Relaxed structures: I4/mmm In(101) on P6/mmm NdGa2(10-11)

8 cells of In(101) on 3 of NdGa2(10-11), with [12-1] along [1-10-1]; the film is strained by −2.1% and −4.0% in the plane and +4.9% along its normal. The learned potential PET-MAD placed the film on the substrate, for up to three pairs of terminations. DFT then relaxed up to 6 Å on each side of the interface, with the rest of the substrate held and the rest of the film rigid, and the same atoms of each slab alone.

The interface (Ga30In40Nd15), relaxed in r2SCAN+rVV10:
85
Lattice="-6.348 -5.6444 0 6.348 -5.6444 0 0 0 40.32" pbc="T T F"
Ga 2.11 -7.45 7.258
Ga -2.123 -7.45 7.258
Ga -0.006 -1.806 7.258
Nd -0.005 -9.616 7.479
Nd -2.121 -3.972 7.479
Nd 2.111 -3.972 7.479
Ga -4.238 -6.411 7.987
Ga -0.006 -6.411 7.987
Ga 4.226 -6.411 7.987
Ga -4.237 -4.625 9.778
Ga -0.006 -4.625 9.778
Ga 4.226 -4.625 9.778
Nd -2.11 -7.082 10.46
Nd 2.122 -7.082 10.46
Nd 0.006 -1.438 10.46
Ga -0.005 -9.526 10.816
Ga -2.122 -3.882 10.816
Ga 2.11 -3.882 10.816
Ga 0 -7.978 12.761
Ga -2.116 -2.334 12.761
Ga 2.116 -2.334 12.761
Nd -4.232 -4.76 13.226
Nd 0 -4.76 13.226
Nd 4.232 -4.76 13.226
Ga -2.116 -7.185 13.69
Ga 2.116 -7.185 13.69
Ga 0 -1.541 13.69
Ga 0.008 -11.226 15.535
Ga -2.123 -5.581 15.534
Ga 2.116 -5.607 15.535
Nd 0.003 -8.025 16.038
Nd -2.119 -2.38 16.038
Nd 2.116 -2.388 16.001
Ga -4.232 -4.83 16.525
Ga 0.004 -4.84 16.468
Ga 4.228 -4.838 16.468
Ga -2.11 -8.823 18.266
Ga 2.116 -8.787 18.331
Ga -0.005 -3.179 18.265
Nd 2.116 -5.602 18.744
Nd -0.026 -11.249 18.771
Nd -2.091 -5.604 18.771
Ga 2.116 -2.205 19.102
Ga -0.013 -7.89 19.275
Ga -2.102 -2.247 19.272
In 0.426 -3.907 21.104
In 3.803 -3.905 21.105
In -4.236 -6.59 21.495
In 0.577 -9.544 21.563
In -2.698 -3.899 21.559
In -1.013 -6.731 21.67
In -1.115 -1.084 21.667
In 2.11 -6.78 21.799
In 0.506 -3.4 24.095
In 3.722 -3.402 24.099
In -4.233 -6.292 24.426
In 0.535 -9.074 24.474
In -1.028 -6.238 24.526
In 5.258 -6.239 24.525
In -2.655 -3.429 24.472
In 2.115 -6.176 24.616
In -1.064 -10.331 27.161
In -2.651 -7.508 27.161
In 0.523 -7.508 27.161
In 3.697 -7.508 27.161
In -4.238 -4.686 27.161
In -1.064 -4.686 27.161
In 2.11 -4.686 27.161
In 0.523 -1.864 27.161
In -1.061 -8.477 29.954
In 2.113 -8.477 29.954
In -5.822 -5.655 29.954
In -2.648 -5.655 29.954
In 0.526 -5.655 29.954
In 3.7 -5.655 29.954
In -1.061 -2.833 29.954
In 2.113 -2.833 29.954
In 0.531 -9.438 32.742
In -4.23 -6.616 32.742
In -1.056 -6.616 32.742
In 2.118 -6.616 32.742
In -2.643 -3.794 32.742
In 0.531 -3.794 32.742
In 3.705 -3.794 32.742
In -1.056 -0.972 32.742

The strained slab of I4/mmm In(101) alone (In40), relaxed in r2SCAN+rVV10:
40
Lattice="-6.348 -5.6444 0 6.348 -5.6444 0 0 0 25.6" pbc="T T F"
In 2.11 -7.944 7.45
In -2.647 -5.12 7.447
In 0.528 -5.12 7.447
In -1.063 -2.298 7.446
In 2.112 -2.298 7.447
In 0.527 -10.766 7.45
In -1.063 -7.944 7.454
In 3.701 -5.122 7.451
In 0.532 -9.051 10.13
In -4.227 -6.229 10.127
In -1.053 -6.227 10.128
In 2.12 -6.228 10.129
In 5.294 -6.229 10.128
In -2.642 -3.406 10.127
In 0.533 -3.405 10.126
In 3.706 -3.406 10.129
In -1.043 -10.089 12.798
In -2.63 -7.267 12.798
In 0.544 -7.267 12.798
In 3.718 -7.267 12.798
In -4.217 -4.445 12.798
In -1.043 -4.445 12.798
In 2.131 -4.445 12.798
In 0.544 -1.623 12.798
In -1.039 -8.236 15.59
In 2.135 -8.236 15.59
In -5.8 -5.414 15.59
In -2.626 -5.414 15.59
In 0.548 -5.414 15.59
In 3.722 -5.414 15.59
In -1.039 -2.592 15.59
In 2.135 -2.592 15.59
In 0.553 -9.197 18.379
In -4.208 -6.375 18.379
In -1.034 -6.375 18.379
In 2.14 -6.375 18.379
In 5.314 -6.375 18.379
In -2.621 -3.553 18.379
In 0.553 -3.553 18.379
In 3.727 -3.553 18.379
